Relaxed structures from a DFT study of an adlayer of NH3 on Ru(10-11)

They can include metastable forms and reference structures, such as a clean host or a free molecule. Learned potentials proposed many of the starting structures, and made any amorphous part.

A slab (H21N7Ru56), relaxed in rev-vdW-DF2 with the first 28 atoms held:
84
Lattice="9.7555 0 0 -4.8777 9.4871 0 0 0 22.5" pbc="T T F"
Ru 3.493 0 6
Ru 8.371 1.355 6
Ru 3.493 2.711 6
Ru -1.385 4.066 6
Ru 3.493 5.421 6
Ru -1.385 6.777 6
Ru 3.493 8.132 6
Ru 0.866 0 6.343
Ru 5.743 1.355 6.343
Ru 0.866 2.711 6.343
Ru 5.744 4.066 6.343
Ru 0.866 5.421 6.343
Ru 5.744 6.777 6.343
Ru 0.866 8.132 6.343
Ru 7.241 0 8.058
Ru 2.363 1.355 8.058
Ru 7.241 2.711 8.058
Ru 2.363 4.066 8.058
Ru -2.515 5.421 8.058
Ru 2.363 6.777 8.058
Ru -2.515 8.132 8.058
Ru 4.614 0 8.401
Ru -0.264 1.355 8.401
Ru 4.614 2.711 8.401
Ru -0.264 4.066 8.401
Ru 4.614 5.421 8.401
Ru -0.264 6.777 8.401
Ru 4.614 8.132 8.401
Ru 1.234 2.715 10.132
Ru 6.101 4.077 10.126
Ru 6.111 6.786 10.138
Ru 1.236 8.141 10.136
Ru 1.228 0.011 10.157
Ru 6.109 1.355 10.153
Ru 1.227 5.428 10.158
Ru 8.355 0.008 10.498
Ru 3.477 1.359 10.499
Ru -1.386 2.712 10.492
Ru 3.465 4.08 10.504
Ru -1.391 5.431 10.476
Ru 3.48 6.777 10.507
Ru -1.397 8.144 10.505
Ru 5.03 2.724 12.108
Ru 0.128 4.066 12.141
Ru 0.153 6.793 12.123
Ru 5.044 8.124 12.115
Ru 5.037 0.006 12.153
Ru 0.152 1.359 12.15
Ru 5.032 5.422 12.159
Ru 7.227 4.074 12.399
Ru 2.401 0.002 12.481
Ru 7.276 1.391 12.484
Ru 2.383 2.717 12.483
Ru 2.381 5.425 12.491
Ru -2.483 6.761 12.478
Ru 2.384 8.147 12.486
H -1.496 5.498 14.549
N 3.109 2.776 14.602
H 3.756 3.576 14.612
N -2 6.393 14.648
N 3.187 8.248 14.6
H 3.742 9.115 14.552
N 6.917 1.575 14.689
H 6.449 2.49 14.749
N 1.986 5.521 14.692
H 1.403 6.367 14.742
H 3.857 7.469 14.673
N -2.783 9.401 14.686
H 3.671 1.932 14.752
H -0.005 2.842 14.826
H -3.357 8.559 14.805
H 1.526 0.727 14.941
H 6.246 0.844 14.957
H 1.426 4.726 15.027
H -1.348 7.08 15.048
H 7.728 1.579 15.32
H 2.386 2.88 15.329
H 2.802 5.631 15.307
H -2.812 6.25 15.261
H -1.946 9.344 15.281
H 2.566 8.269 15.421
N 0.215 3.046 15.823
H -0.519 3.678 16.162
H 0.116 2.174 16.355

A slab (H21N7Ru56), relaxed in rev-vdW-DF2 with the first 28 atoms held:
84
Lattice="9.7555 0 0 -4.8777 9.4871 0 0 0 22.5" pbc="T T F"
Ru 3.493 0 6
Ru 8.371 1.355 6
Ru 3.493 2.711 6
Ru -1.385 4.066 6
Ru 3.493 5.421 6
Ru -1.385 6.777 6
Ru 3.493 8.132 6
Ru 0.866 0 6.343
Ru 5.743 1.355 6.343
Ru 0.866 2.711 6.343
Ru 5.744 4.066 6.343
Ru 0.866 5.421 6.343
Ru 5.744 6.777 6.343
Ru 0.866 8.132 6.343
Ru 7.241 0 8.058
Ru 2.363 1.355 8.058
Ru 7.241 2.711 8.058
Ru 2.363 4.066 8.058
Ru -2.515 5.421 8.058
Ru 2.363 6.777 8.058
Ru -2.515 8.132 8.058
Ru 4.614 0 8.401
Ru -0.264 1.355 8.401
Ru 4.614 2.711 8.401
Ru -0.264 4.066 8.401
Ru 4.614 5.421 8.401
Ru -0.264 6.777 8.401
Ru 4.614 8.132 8.401
Ru 6.106 1.372 10.147
Ru 6.111 4.072 10.145
Ru 1.229 5.428 10.137
Ru 1.215 8.132 10.109
Ru 1.232 0 10.164
Ru 1.226 2.715 10.151
Ru 6.098 6.787 10.172
Ru 8.377 0.005 10.504
Ru 3.472 1.364 10.493
Ru 8.355 2.717 10.495
Ru 3.48 4.074 10.508
Ru -1.404 5.429 10.501
Ru 3.504 6.79 10.493
Ru -1.416 8.129 10.491
Ru 5.03 0.003 12.095
Ru 0.148 1.38 12.144
Ru 0.155 4.085 12.112
Ru 5.035 5.403 12.147
Ru 0.143 6.777 12.147
Ru 5.024 2.708 12.15
Ru 4.997 8.136 12.212
Ru 2.309 8.136 12.37
Ru 2.41 0.023 12.474
Ru 7.265 1.335 12.482
Ru 2.394 2.727 12.475
Ru 7.258 4.058 12.49
Ru 2.39 5.456 12.468
Ru -2.466 6.778 12.475
N 4.677 8.466 14.387
H 3.74 8.896 14.416
H 3.874 0.91 14.528
H -1.163 3.006 14.518
N -1.661 3.905 14.599
H -0.862 8.758 14.574
N 3.334 0.042 14.668
N 6.838 1.249 14.721
N 2.11 2.759 14.679
H -0.932 4.631 14.655
N 2.539 5.768 14.692
N -2.567 6.709 14.69
H -4.398 9.186 14.678
H 6.346 0.352 14.821
H 6.15 2.008 14.834
H 1.364 3.45 14.817
H 2.477 6.79 14.781
H 6.534 5.945 14.902
H 1.736 1.846 14.96
H 3.45 5.44 15.043
H 4.703 7.65 15.01
H -1.648 6.512 15.103
H -2.914 7.58 15.095
H 2.934 3.001 15.244
H 1.779 5.381 15.263
H 7.561 1.318 15.45
H 7.507 3.917 15.446
H 2.947 0.038 15.627
